Relaxed surfaces of Co3NiPt5 (Imm2)

Miller indices refer to the conventional cell with roughly a = 2.7 Å, b = 3.7 Å, c = 24.3 Å. A slab's termination, or an adsorbate's site, needn't be the most stable one. Unless it was free, the lattice is the bulk crystal's, which may come from another functional.

A (019) slab (12 Co, 4 Ni and 20 Pt atoms, net moment 36.5 μB), relaxed in r2SCAN with the first 18 atoms held:
36
Lattice="2.6933 0 0 1.3467 20.7181 0 0 0 20.9368" pbc="T T F"
Pt 1.353 8.019 5.837
Pt 1.346 12.673 5.917
Pt 1.37 17.24 5.95
Pt 2.701 1.094 6.007
Co 1.373 3.323 6.035
Pt 2.713 5.626 5.995
Co 2.717 10.243 5.971
Co 2.71 14.884 5.962
Ni 2.705 19.46 5.985
Ni 1.347 1.735 8.146
Pt 1.347 11.012 8.051
Co 2.693 13.29 8.085
Pt 1.347 15.589 8.089
Co 2.693 17.893 8.086
Pt 1.347 20.163 8.131
Pt 2.693 4.027 8.16
Co 1.347 6.307 8.19
Pt 2.693 8.606 8.195
Co 1.352 0.198 10.32
Pt 2.694 2.452 10.274
Ni 1.342 4.768 10.332
Co 1.35 9.379 10.322
Pt 1.348 14.09 10.254
Co 2.696 16.347 10.307
Pt 1.355 18.614 10.277
Pt 2.697 7.088 10.37
Pt 2.686 11.666 10.356
Co 1.361 3.192 12.408
Co 2.702 19.339 12.406
Pt 2.719 0.856 12.476
Pt 2.699 5.409 12.461
Ni 1.361 7.782 12.503
Pt 2.719 9.991 12.488
Co 1.359 12.408 12.453
Pt 1.338 17.048 12.474
Pt 2.684 14.644 12.615

A (019) slab (12 Co, 4 Ni and 20 Pt atoms, net moment 36.5 μB), relaxed in r2SCAN with the first 18 atoms held:
36
Lattice="2.6933 0 0 1.3467 20.7181 0 0 0 20.9368" pbc="T T F"
Pt 2.686 14.605 5.835
Ni 1.358 7.746 5.937
Pt 2.714 9.956 5.907
Pt 2.713 0.806 5.974
Co 1.36 3.16 5.995
Pt 2.701 5.378 5.969
Co 1.362 12.372 5.964
Pt 1.338 17.002 5.989
Co 2.696 19.297 6.03
Pt 2.693 2.452 8.115
Ni 1.347 4.743 8.1
Pt 2.693 7.035 8.086
Co 1.347 9.315 8.056
Pt 2.693 11.614 8.051
Co 1.347 0.183 8.16
Pt 1.347 14.02 8.195
Co 2.693 16.298 8.161
Pt 1.347 18.597 8.157
Pt 2.689 4.036 10.235
Pt 2.701 8.549 10.244
Ni 1.343 1.719 10.284
Co 1.352 6.29 10.305
Co 2.697 13.218 10.318
Co 2.7 17.842 10.339
Pt 1.348 20.118 10.305
Pt 1.342 10.961 10.363
Pt 1.342 15.547 10.365
Pt 2.699 1.06 12.417
Co 1.372 3.285 12.368
Ni 2.708 19.428 12.448
Pt 2.715 5.571 12.466
Co 2.715 10.203 12.453
Pt 1.348 12.632 12.492
Co 2.709 14.845 12.48
Pt 1.373 17.207 12.489
Pt 1.356 7.976 12.604

A (019) slab with O added as an adsorbate (24 Co, 8 Ni, 1 O and 40 Pt atoms, net moment 74.3 μB), relaxed in r2SCAN with the first 36 atoms held:
73
Lattice="5.3866 0 0 1.3467 20.7181 0 0 0 20.9368" pbc="T T F"
Pt 2.686 14.605 5.835
Pt 5.379 14.605 5.835
Ni 1.358 7.746 5.937
Ni 4.052 7.746 5.937
Pt 2.714 9.956 5.907
Pt 5.407 9.956 5.907
Pt 2.713 0.806 5.974
Pt 5.406 0.806 5.974
Co 1.36 3.16 5.995
Co 4.054 3.16 5.995
Pt 2.701 5.378 5.969
Pt 5.394 5.378 5.969
Co 1.362 12.372 5.964
Co 4.056 12.372 5.964
Pt 1.338 17.002 5.989
Pt 4.031 17.002 5.989
Co 2.696 19.297 6.03
Co 5.39 19.297 6.03
Pt 2.693 2.452 8.115
Pt 5.387 2.452 8.115
Ni 1.347 4.743 8.1
Ni 4.04 4.743 8.1
Pt 2.693 7.035 8.086
Pt 5.387 7.035 8.086
Co 1.347 9.315 8.056
Co 4.04 9.315 8.056
Pt 2.693 11.614 8.051
Pt 5.387 11.614 8.051
Co 1.347 0.183 8.16
Co 4.04 0.183 8.16
Pt 1.347 14.02 8.195
Pt 4.04 14.02 8.195
Co 2.693 16.298 8.161
Co 5.387 16.298 8.161
Pt 1.347 18.597 8.157
Pt 4.04 18.597 8.157
Pt 2.696 4.043 10.234
Pt 5.38 4.04 10.235
Pt 2.691 8.547 10.242
Ni 1.343 1.729 10.288
Ni 4.034 1.731 10.279
Co 1.347 6.288 10.302
Co 4.042 6.287 10.298
Pt 5.391 8.547 10.252
Co 2.687 13.207 10.297
Co 5.389 13.221 10.293
Co 2.698 17.823 10.29
Co 5.383 17.835 10.308
Pt 1.342 20.123 10.313
Pt 4.036 20.127 10.313
Pt 4.028 10.944 10.353
Pt 1.349 10.963 10.369
Pt 1.345 15.541 10.4
Pt 4.036 15.512 10.427
Pt 2.695 1.102 12.415
Pt 5.385 1.104 12.416
Co 1.348 3.307 12.356
Co 4.046 3.321 12.402
Co 5.379 10.196 12.443
Pt 4.037 12.629 12.445
Pt 1.346 17.344 12.44
Pt 2.7 5.587 12.47
Pt 5.392 5.587 12.469
Co 2.709 10.213 12.476
Pt 1.35 12.507 12.506
Pt 4.039 17.297 12.453
Ni 2.707 19.506 12.469
Ni 5.37 19.516 12.478
Pt 1.354 7.982 12.613
Pt 4.037 7.977 12.606
Co 2.751 14.922 12.586
Co 5.317 14.933 12.597
O 1.34 14.25 13.618
